Relaxed structures from a DFT study of interstitial O at the 1/2⟨110⟩ edge dislocation in Al (Fm-3m)

They can include metastable forms and reference structures, such as a clean host or a free molecule. Learned potentials proposed many of the starting structures, and made any amorphous part.

The defect in the dipole's cell (Al744O), relaxed in PBEsol with the first 506 atoms held:
745
Lattice="44.2214 0 0 0.0733 27.8419 2.4589 0 0 9.8355" pbc="T T T"
Al 5.705 1.381 0.748
Al 17.616 1.38 0.744
Al 8.663 1.494 0.717
Al 11.652 1.538 0.703
Al 14.649 1.497 0.713
Al 41.128 0.952 0.814
Al 23.516 1.069 0.798
Al 44.054 1.094 0.795
Al 2.763 1.239 0.775
Al 20.571 1.227 0.774
Al 29.549 7.71 0.784
Al 32.38 7.662 0.786
Al 35.214 7.672 0.785
Al 38.047 7.735 0.78
Al 26.724 7.805 0.781
Al 40.875 7.838 0.775
Al 23.913 7.932 0.781
Al 43.688 7.966 0.775
Al 2.254 8.104 0.787
Al 21.132 8.079 0.795
Al 18.395 8.247 0.841
Al 4.997 8.258 0.827
Al 7.69 8.405 0.917
Al 15.707 8.394 0.939
Al 10.361 8.413 1.019
Al 13.035 8.398 1.031
Al 7.086 3.719 1.524
Al 16.238 3.718 1.517
Al 10.112 3.793 1.476
Al 13.195 3.79 1.47
Al 39.597 3.172 1.621
Al 25.085 3.265 1.61
Al 42.499 3.298 1.605
Al 1.188 3.435 1.587
Al 22.164 3.411 1.589
Al 4.118 3.578 1.564
Al 19.221 3.568 1.561
Al 30.992 10.008 1.591
Al 33.796 9.988 1.591
Al 36.602 10.023 1.591
Al 28.193 10.083 1.593
Al 39.405 10.11 1.591
Al 25.406 10.202 1.598
Al 42.198 10.234 1.595
Al 0.751 10.38 1.605
Al 22.637 10.352 1.61
Al 3.505 10.539 1.625
Al 19.889 10.521 1.634
Al 0.529 17.454 1.637
Al 3.306 17.599 1.646
Al 20.097 17.596 1.641
Al 6.101 17.719 1.649
Al 17.312 17.719 1.646
Al 8.904 17.8 1.65
Al 11.71 17.828 1.65
Al 14.514 17.8 1.649
Al 6.241 10.697 1.658
Al 17.155 10.689 1.668
Al 8.977 10.79 1.696
Al 11.7 10.8 1.716
Al 14.421 10.78 1.704
Al 11.655 6.036 2.095
Al 8.524 6.027 2.199
Al 14.783 6.018 2.173
Al 5.454 5.922 2.335
Al 17.883 5.912 2.322
Al 32.364 5.342 2.441
Al 29.497 5.393 2.436
Al 35.23 5.352 2.439
Al 38.097 5.42 2.431
Al 26.625 5.492 2.425
Al 40.967 5.527 2.42
Al 23.745 5.62 2.411
Al 43.842 5.652 2.407
Al 2.512 5.784 2.388
Al 20.845 5.761 2.386
Al 40.745 12.508 2.413
Al 24.095 12.63 2.425
Al 43.51 12.657 2.426
Al 2.047 12.819 2.445
Al 21.346 12.799 2.448
Al 1.468 26.739 2.443
Al 22.008 26.727 2.445
Al 4.394 26.88 2.424
Al 19.069 26.879 2.423
Al 7.321 27.003 2.404
Al 16.133 27.007 2.401
Al 4.802 12.976 2.467
Al 18.598 12.964 2.473
Al 7.563 13.094 2.491
Al 10.326 13.146 2.512
Al 13.083 13.143 2.515
Al 15.841 13.085 2.497
Al 1.818 19.867 2.466
Al 4.633 19.992 2.464
Al 18.784 19.995 2.46
Al 7.463 20.091 2.46
Al 10.297 20.148 2.455
Al 13.13 20.15 2.454
Al 15.961 20.096 2.456
Al 42.76 26.595 2.463
Al 22.045 1.147 3.245
Al 1.297 1.166 3.244
Al 4.233 1.311 3.221
Al 19.095 1.305 3.219
Al 7.181 1.444 3.191
Al 16.135 1.446 3.186
Al 10.153 1.526 3.166
Al 13.155 1.528 3.164
Al 30.964 7.679 3.245
Al 33.797 7.66 3.245
Al 36.631 7.697 3.241
Al 28.135 7.753 3.241
Al 39.463 7.782 3.236
Al 25.316 7.866 3.239
Al 42.284 7.9 3.233
Al 0.865 8.034 3.237
Al 22.517 8.003 3.244
Al 42.077 14.936 3.246
Al 42.591 1.023 3.263
Al 3.632 8.179 3.261
Al 19.757 8.16 3.271
Al 6.349 8.34 3.325
Al 17.047 8.333 3.343
Al 0.611 15.098 3.266
Al 22.78 15.08 3.26
Al 20.027 15.244 3.281
Al 3.373 15.255 3.282
Al 6.145 15.385 3.292
Al 17.263 15.379 3.293
Al 8.927 15.467 3.3
Al 11.709 15.494 3.305
Al 14.488 15.464 3.302
Al 0.233 22.114 3.297
Al 3.112 22.243 3.283
Al 20.329 22.245 3.282
Al 5.983 22.359 3.272
Al 8.851 22.444 3.263
Al 14.583 22.448 3.261
Al 17.453 22.364 3.269
Al 11.717 22.477 3.258
Al 9.027 8.428 3.433
Al 11.697 8.394 3.499
Al 14.37 8.41 3.452
Al 11.652 3.796 3.923
Al 2.65 3.506 4.036
Al 20.697 3.488 4.035
Al 17.735 3.647 4
Al 5.596 3.651 4.005
Al 8.59 3.769 3.958
Al 14.726 3.768 3.95
Al 32.394 9.991 4.05
Al 35.199 9.999 4.049
Al 38.005 10.061 4.05
Al 41.047 3.233 4.072
Al 23.627 3.337 4.059
Al 43.952 3.366 4.055
Al 29.592 10.04 4.051
Al 26.798 10.138 4.054
Al 40.803 10.168 4.051
Al 24.019 10.274 4.062
Al 43.587 10.305 4.057
Al 21.261 10.434 4.079
Al 2.13 10.458 4.072
Al 4.874 10.62 4.099
Al 18.521 10.609 4.109
Al 15.787 10.747 4.146
Al 7.609 10.757 4.136
Al 43.371 17.377 4.088
Al 1.915 17.529 4.102
Al 21.483 17.522 4.095
Al 4.702 17.663 4.107
Al 18.706 17.662 4.103
Al 7.502 17.765 4.108
Al 10.307 17.821 4.109
Al 13.113 17.821 4.108
Al 15.914 17.766 4.107
Al 1.567 24.467 4.101
Al 4.472 24.598 4.084
Al 18.979 24.6 4.082
Al 7.372 24.71 4.068
Al 16.072 24.715 4.065
Al 10.271 24.779 4.057
Al 13.17 24.782 4.056
Al 10.341 10.801 4.169
Al 13.059 10.794 4.173
Al 10.096 6.039 4.586
Al 13.213 6.032 4.57
Al 6.968 5.985 4.738
Al 16.353 5.978 4.715
Al 19.376 5.836 4.822
Al 3.973 5.853 4.828
Al 11.724 27.094 4.846
Al 33.797 5.339 4.899
Al 28.062 5.438 4.89
Al 30.931 5.361 4.898
Al 36.663 5.38 4.894
Al 39.532 5.47 4.885
Al 25.187 5.554 4.878
Al 42.403 5.588 4.873
Al 1.063 5.718 4.858
Al 22.299 5.689 4.859
Al 42.129 12.58 4.878
Al 0.669 12.738 4.894
Al 22.72 12.714 4.894
Al 3.424 12.899 4.914
Al 19.973 12.884 4.919
Al 6.181 13.042 4.938
Al 17.221 13.032 4.944
Al 0.419 19.799 4.922
Al 3.223 19.931 4.925
Al 20.191 19.933 4.919
Al 6.047 20.046 4.921
Al 17.374 20.05 4.917
Al 8.88 20.126 4.916
Al 14.546 20.129 4.914
Al 11.713 20.156 4.913
Al 44.226 26.667 4.911
Al 2.931 26.811 4.892
Al 20.538 26.804 4.893
Al 5.857 26.946 4.872
Al 17.601 26.947 4.871
Al 8.787 27.05 4.854
Al 14.664 27.054 4.852
Al 8.945 13.128 4.961
Al 14.462 13.121 4.967
Al 11.705 13.151 4.976
Al 8.663 1.494 5.635
Al 11.652 1.538 5.621
Al 14.649 1.497 5.631
Al 41.128 0.952 5.732
Al 23.516 1.069 5.716
Al 44.054 1.094 5.713
Al 2.763 1.239 5.692
Al 20.571 1.227 5.692
Al 5.705 1.381 5.666
Al 17.616 1.38 5.662
Al 29.549 7.71 5.702
Al 32.38 7.662 5.704
Al 35.214 7.672 5.702
Al 38.047 7.735 5.698
Al 26.724 7.805 5.698
Al 40.875 7.838 5.693
Al 23.913 7.932 5.698
Al 43.688 7.966 5.693
Al 2.254 8.104 5.704
Al 21.132 8.079 5.712
Al 4.997 8.258 5.745
Al 43.454 15.017 5.716
Al 1.99 15.178 5.734
Al 21.405 15.164 5.73
Al 4.758 15.325 5.746
Al 18.647 15.317 5.747
Al 1.674 22.179 5.749
Al 4.548 22.304 5.736
Al 18.89 22.308 5.734
Al 7.418 22.407 5.726
Al 16.018 22.412 5.723
Al 10.284 22.468 5.719
Al 13.15 22.47 5.718
Al 18.395 8.247 5.759
Al 7.69 8.405 5.835
Al 7.536 15.433 5.756
Al 15.876 15.428 5.757
Al 10.318 15.488 5.762
Al 13.099 15.486 5.763
Al 10.361 8.413 5.937
Al 13.035 8.397 5.948
Al 15.707 8.394 5.856
Al 7.086 3.719 6.442
Al 16.238 3.718 6.435
Al 10.112 3.792 6.393
Al 13.195 3.789 6.388
Al 39.597 3.172 6.539
Al 25.085 3.265 6.528
Al 42.499 3.298 6.522
Al 1.188 3.435 6.505
Al 22.164 3.411 6.507
Al 4.118 3.578 6.481
Al 19.221 3.568 6.479
Al 30.992 10.008 6.509
Al 33.796 9.988 6.508
Al 36.602 10.023 6.508
Al 28.193 10.083 6.511
Al 39.405 10.11 6.509
Al 25.406 10.202 6.516
Al 42.198 10.234 6.512
Al 0.751 10.38 6.522
Al 22.637 10.352 6.528
Al 3.505 10.539 6.543
Al 20.435 24.532 6.55
Al 5.922 24.658 6.534
Al 17.525 24.662 6.532
Al 8.822 24.752 6.52
Al 11.72 24.79 6.514
Al 14.621 24.756 6.518
Al 19.889 10.521 6.552
Al 6.241 10.697 6.576
Al 17.155 10.689 6.586
Al 8.977 10.79 6.614
Al 11.7 10.8 6.634
Al 14.421 10.78 6.622
Al 0.529 17.454 6.555
Al 3.306 17.599 6.564
Al 20.097 17.596 6.559
Al 6.101 17.719 6.567
Al 17.312 17.719 6.564
Al 8.904 17.8 6.567
Al 11.71 17.828 6.567
Al 14.514 17.8 6.566
Al 0.112 24.398 6.568
Al 3.02 24.534 6.551
Al 11.655 6.036 7.013
Al 8.525 6.027 7.116
Al 14.782 6.018 7.09
Al 17.883 5.912 7.24
Al 38.097 5.42 7.349
Al 26.625 5.492 7.343
Al 40.967 5.527 7.338
Al 23.745 5.62 7.328
Al 43.842 5.652 7.325
Al 2.512 5.784 7.306
Al 20.845 5.761 7.304
Al 5.454 5.922 7.253
Al 40.745 12.508 7.331
Al 24.095 12.63 7.343
Al 43.51 12.657 7.344
Al 4.394 26.88 7.342
Al 19.069 26.879 7.341
Al 7.321 27.003 7.321
Al 16.133 27.007 7.319
Al 10.255 27.081 7.307
Al 13.195 27.084 7.307
Al 32.364 5.342 7.358
Al 29.497 5.393 7.354
Al 35.23 5.352 7.356
Al 2.047 12.819 7.362
Al 21.346 12.799 7.365
Al 4.802 12.976 7.385
Al 18.598 12.964 7.391
Al 7.563 13.094 7.408
Al 10.326 13.146 7.43
Al 13.083 13.143 7.433
Al 15.841 13.085 7.415
Al 1.818 19.867 7.383
Al 4.633 19.992 7.382
Al 18.784 19.995 7.377
Al 7.463 20.091 7.377
Al 10.297 20.148 7.373
Al 13.13 20.15 7.372
Al 15.961 20.096 7.374
Al 42.76 26.595 7.38
Al 1.468 26.739 7.361
Al 22.008 26.727 7.363
Al 4.233 1.311 8.139
Al 19.095 1.305 8.136
Al 7.181 1.444 8.108
Al 16.135 1.446 8.104
Al 10.153 1.526 8.083
Al 13.154 1.528 8.081
Al 42.591 1.023 8.18
Al 22.045 1.147 8.163
Al 1.297 1.166 8.161
Al 30.964 7.68 8.162
Al 33.797 7.66 8.162
Al 36.631 7.697 8.159
Al 28.135 7.753 8.158
Al 39.463 7.782 8.153
Al 25.316 7.866 8.156
Al 42.284 7.9 8.15
Al 0.865 8.034 8.155
Al 22.518 8.003 8.161
Al 3.632 8.179 8.178
Al 19.757 8.159 8.188
Al 6.349 8.34 8.242
Al 42.077 14.936 8.164
Al 0.611 15.098 8.184
Al 22.78 15.08 8.178
Al 20.027 15.244 8.198
Al 3.373 15.255 8.199
Al 6.145 15.385 8.21
Al 17.263 15.379 8.211
Al 8.927 15.467 8.218
Al 11.709 15.494 8.223
Al 14.488 15.464 8.22
Al 0.233 22.114 8.215
Al 3.112 22.243 8.201
Al 20.329 22.245 8.2
Al 5.983 22.359 8.19
Al 8.851 22.444 8.18
Al 14.583 22.448 8.178
Al 17.453 22.364 8.187
Al 11.717 22.477 8.176
Al 17.047 8.334 8.26
Al 9.026 8.428 8.35
Al 11.697 8.394 8.416
Al 14.37 8.41 8.369
Al 11.652 3.796 8.841
Al 17.735 3.647 8.917
Al 5.597 3.651 8.922
Al 8.59 3.769 8.875
Al 14.726 3.768 8.867
Al 41.047 3.233 8.989
Al 23.627 3.337 8.976
Al 43.952 3.366 8.972
Al 2.649 3.506 8.953
Al 20.697 3.488 8.953
Al 29.592 10.04 8.968
Al 32.394 9.991 8.967
Al 35.199 9.999 8.967
Al 26.798 10.138 8.971
Al 38.005 10.061 8.967
Al 40.803 10.168 8.969
Al 24.019 10.274 8.979
Al 43.587 10.305 8.975
Al 21.261 10.434 8.996
Al 2.13 10.458 8.99
Al 4.874 10.62 9.017
Al 18.522 10.609 9.026
Al 43.371 17.377 9.005
Al 1.915 17.529 9.019
Al 21.483 17.522 9.012
Al 4.702 17.663 9.024
Al 18.706 17.662 9.021
Al 7.502 17.765 9.025
Al 10.307 17.821 9.026
Al 13.113 17.821 9.025
Al 15.914 17.766 9.024
Al 1.567 24.467 9.018
Al 4.472 24.598 9.001
Al 18.979 24.6 8.999
Al 7.372 24.71 8.985
Al 16.072 24.715 8.983
Al 10.271 24.779 8.975
Al 13.17 24.782 8.974
Al 15.787 10.747 9.063
Al 7.609 10.757 9.053
Al 10.341 10.801 9.086
Al 13.059 10.794 9.09
Al 10.095 6.039 9.503
Al 13.213 6.032 9.488
Al 16.352 5.978 9.631
Al 19.376 5.836 9.739
Al 3.973 5.853 9.745
Al 6.968 5.985 9.654
Al 33.797 5.339 9.816
Al 28.062 5.438 9.807
Al 30.931 5.361 9.815
Al 36.663 5.38 9.811
Al 39.532 5.47 9.802
Al 25.187 5.554 9.795
Al 42.403 5.588 9.79
Al 1.063 5.718 9.775
Al 22.299 5.689 9.777
Al 42.129 12.58 9.795
Al 0.669 12.738 9.811
Al 22.72 12.714 9.812
Al 3.424 12.899 9.832
Al 19.973 12.884 9.837
Al 0.419 19.799 9.839
Al 3.223 19.932 9.842
Al 20.191 19.933 9.836
Al 6.047 20.046 9.838
Al 17.374 20.05 9.834
Al 8.88 20.126 9.833
Al 14.546 20.129 9.831
Al 11.713 20.156 9.83
Al 44.226 26.667 9.828
Al 2.931 26.811 9.81
Al 20.538 26.804 9.81
Al 5.857 26.946 9.79
Al 17.601 26.948 9.788
Al 8.787 27.05 9.771
Al 11.724 27.094 9.764
Al 14.664 27.054 9.77
Al 6.181 13.042 9.855
Al 17.221 13.032 9.861
Al 8.945 13.128 9.878
Al 14.462 13.122 9.884
Al 11.705 13.151 9.893
Al 43.454 15.017 10.633
Al 21.405 15.164 10.648
Al 7.418 22.407 10.643
Al 16.018 22.412 10.64
Al 10.284 22.468 10.636
Al 13.15 22.47 10.635
Al 1.99 15.178 10.651
Al 4.758 15.325 10.664
Al 18.647 15.317 10.664
Al 7.536 15.433 10.673
Al 15.876 15.428 10.674
Al 10.318 15.488 10.68
Al 13.099 15.486 10.681
Al 1.674 22.179 10.666
Al 4.548 22.304 10.654
Al 18.89 22.308 10.651
Al 17.525 24.662 11.449
Al 8.822 24.751 11.437
Al 11.72 24.79 11.431
Al 14.621 24.756 11.435
Al 0.112 24.398 11.485
Al 3.02 24.534 11.468
Al 20.435 24.532 11.468
Al 5.922 24.658 11.452
Al 10.255 27.081 12.225
Al 13.195 27.084 12.224
Al 29.385 0.804 0.842
Al 38.206 0.832 0.83
Al 26.457 0.917 0.816
Al 32.333 0.727 0.852
Al 35.285 0.756 0.851
Al 31.071 16.997 1.547
Al 33.786 16.981 1.54
Al 33.8 3.028 1.641
Al 27.993 3.141 1.628
Al 30.899 3.051 1.638
Al 36.701 3.079 1.636
Al 36.517 17.022 1.556
Al 28.335 17.096 1.569
Al 39.252 17.143 1.591
Al 25.605 17.272 1.602
Al 41.993 17.298 1.619
Al 22.861 17.442 1.628
O 32.402 21.372 2.067
Al 32.436 19.407 2.226
Al 29.761 19.369 2.302
Al 35.114 19.357 2.259
Al 32.405 12.316 2.397
Al 35.189 12.326 2.397
Al 29.624 12.37 2.4
Al 37.971 12.393 2.405
Al 26.852 12.479 2.41
Al 37.783 19.432 2.361
Al 27.092 19.547 2.398
Al 40.492 19.583 2.427
Al 24.364 19.718 2.443
Al 43.246 19.728 2.457
Al 21.591 19.864 2.459
Al 30.857 26.341 2.526
Al 33.929 26.318 2.538
Al 36.879 26.342 2.51
Al 27.914 26.415 2.492
Al 39.832 26.46 2.486
Al 24.951 26.572 2.467
Al 33.796 14.648 3.191
Al 31.035 14.669 3.196
Al 36.557 14.691 3.204
Al 28.276 14.762 3.212
Al 39.321 14.792 3.225
Al 25.524 14.909 3.236
Al 30.866 0.743 3.302
Al 33.802 0.716 3.306
Al 36.745 0.784 3.302
Al 27.923 0.851 3.29
Al 39.669 0.891 3.281
Al 24.987 0.993 3.266
Al 26.134 21.965 3.342
Al 41.565 21.981 3.319
Al 23.212 22.11 3.3
Al 29.124 21.8 3.427
Al 38.615 21.855 3.383
Al 35.582 21.762 3.512
Al 32.384 21.822 3.886
Al 29.704 17.044 4.017
Al 32.43 16.986 4.001
Al 35.148 17.003 4.003
Al 37.884 17.075 4.032
Al 26.972 17.182 4.045
Al 32.349 3.031 4.097
Al 35.247 3.041 4.097
Al 29.45 3.085 4.092
Al 38.15 3.121 4.088
Al 26.541 3.199 4.078
Al 40.62 17.222 4.065
Al 24.237 17.361 4.075
Al 39.947 24.192 4.146
Al 24.825 24.311 4.126
Al 42.878 24.329 4.118
Al 21.894 24.461 4.1
Al 30.796 24.031 4.193
Al 33.961 24.019 4.218
Al 36.973 24.072 4.18
Al 27.8 24.152 4.154
Al 31.111 19.394 4.704
Al 33.778 19.403 4.679
Al 36.449 19.376 4.77
Al 28.435 19.452 4.819
Al 31.015 12.338 4.86
Al 33.796 12.316 4.859
Al 28.236 12.418 4.864
Al 36.581 12.352 4.859
Al 39.36 12.447 4.867
Al 25.472 12.551 4.875
Al 39.132 19.507 4.855
Al 25.737 19.638 4.883
Al 41.864 19.656 4.905
Al 22.983 19.794 4.913
Al 26.432 26.493 4.938
Al 41.3 26.527 4.933
Al 23.478 26.65 4.915
Al 32.388 26.258 4.981
Al 35.403 26.307 4.989
Al 29.391 26.356 4.974
Al 38.357 26.398 4.958
Al 32.415 14.653 5.649
Al 26.455 0.919 5.737
Al 29.655 14.706 5.663
Al 35.177 14.66 5.654
Al 37.94 14.734 5.672
Al 26.898 14.831 5.681
Al 40.699 14.862 5.694
Al 24.152 14.995 5.706
Al 21.768 22.179 5.749
Al 32.335 0.73 5.755
Al 35.268 0.738 5.759
Al 29.399 0.787 5.752
Al 38.206 0.832 5.751
Al 27.633 21.89 5.842
Al 40.102 21.916 5.8
Al 24.666 22.039 5.774
Al 43.016 22.047 5.764
Al 37.092 21.802 5.906
Al 30.655 21.775 6.028
Al 34.041 21.754 6.102
Al 27.997 3.136 6.543
Al 31.067 17.005 6.461
Al 33.792 16.986 6.454
Al 36.517 17.025 6.476
Al 28.337 17.103 6.491
Al 39.251 17.145 6.509
Al 25.607 17.274 6.521
Al 41.992 17.3 6.536
Al 22.863 17.443 6.546
Al 33.798 3.029 6.556
Al 30.901 3.051 6.552
Al 36.697 3.074 6.55
Al 38.464 24.127 6.618
Al 26.305 24.232 6.596
Al 41.418 24.26 6.589
Al 23.355 24.387 6.572
Al 32.364 23.965 6.669
Al 35.473 24.036 6.677
Al 29.287 24.088 6.655
Al 32.448 19.376 7.118
Al 29.775 19.395 7.225
Al 35.119 19.363 7.183
Al 32.405 12.318 7.316
Al 35.188 12.326 7.316
Al 29.624 12.37 7.319
Al 37.971 12.393 7.322
Al 26.851 12.479 7.327
Al 37.788 19.432 7.274
Al 27.093 19.548 7.313
Al 40.491 19.583 7.345
Al 24.366 19.718 7.361
Al 43.247 19.727 7.375
Al 21.591 19.865 7.376
Al 30.898 26.285 7.437
Al 33.883 26.258 7.441
Al 36.881 26.343 7.438
Al 27.909 26.419 7.42
Al 39.828 26.459 7.403
Al 24.955 26.571 7.385
Al 33.797 14.648 8.107
Al 31.035 14.672 8.111
Al 36.56 14.687 8.121
Al 28.274 14.757 8.13
Al 39.322 14.791 8.142
Al 33.806 0.729 8.221
Al 27.929 0.848 8.201
Al 30.862 0.754 8.216
Al 36.738 0.778 8.212
Al 39.668 0.891 8.199
Al 24.987 0.993 8.184
Al 25.524 14.909 8.152
Al 41.567 21.981 8.238
Al 23.213 22.109 8.219
Al 38.62 21.855 8.295
Al 26.13 21.965 8.252
Al 29.136 21.815 8.386
Al 32.341 21.734 8.47
Al 35.578 21.762 8.45
Al 29.7 17.035 8.939
Al 32.431 16.984 8.907
Al 35.154 16.992 8.927
Al 32.349 3.028 9.019
Al 35.25 3.046 9.016
Al 29.448 3.09 9.011
Al 38.148 3.119 9.003
Al 26.542 3.197 8.994
Al 37.886 17.072 8.952
Al 26.971 17.182 8.965
Al 40.622 17.22 8.983
Al 24.236 17.36 8.993
Al 24.824 24.312 9.041
Al 42.879 24.329 9.037
Al 21.894 24.46 9.02
Al 30.855 23.997 9.147
Al 33.887 23.974 9.149
Al 36.975 24.069 9.113
Al 27.792 24.15 9.087
Al 39.949 24.193 9.059
Al 31.108 19.357 9.607
Al 33.781 19.37 9.584
Al 36.457 19.37 9.684
Al 28.428 19.452 9.728
Al 31.013 12.336 9.776
Al 33.797 12.314 9.775
Al 28.236 12.418 9.781
Al 36.581 12.352 9.777
Al 39.361 12.445 9.785
Al 25.471 12.55 9.793
Al 39.136 19.505 9.777
Al 25.732 19.634 9.803
Al 41.865 19.656 9.823
Al 22.982 19.795 9.831
Al 41.298 26.527 9.85
Al 23.479 26.65 9.831
Al 29.41 26.338 9.883
Al 32.392 26.306 9.883
Al 35.376 26.285 9.896
Al 38.355 26.397 9.878
Al 26.433 26.492 9.859
Al 32.416 14.646 10.563
Al 29.654 14.709 10.579
Al 35.176 14.662 10.572
Al 37.942 14.733 10.592
Al 26.896 14.826 10.6
Al 40.7 14.862 10.614
Al 24.151 14.994 10.625
Al 27.599 21.883 10.747
Al 40.102 21.918 10.719
Al 24.667 22.038 10.693
Al 43.017 22.047 10.682
Al 21.767 22.179 10.667
Al 37.128 21.798 10.81
Al 30.747 21.751 10.912
Al 34.029 21.755 10.92
Al 38.469 24.129 11.542
Al 26.302 24.235 11.518
Al 41.417 24.26 11.504
Al 23.357 24.386 11.488
Al 35.446 24.019 11.586
Al 29.322 24.056 11.557
Al 32.381 24.176 11.608
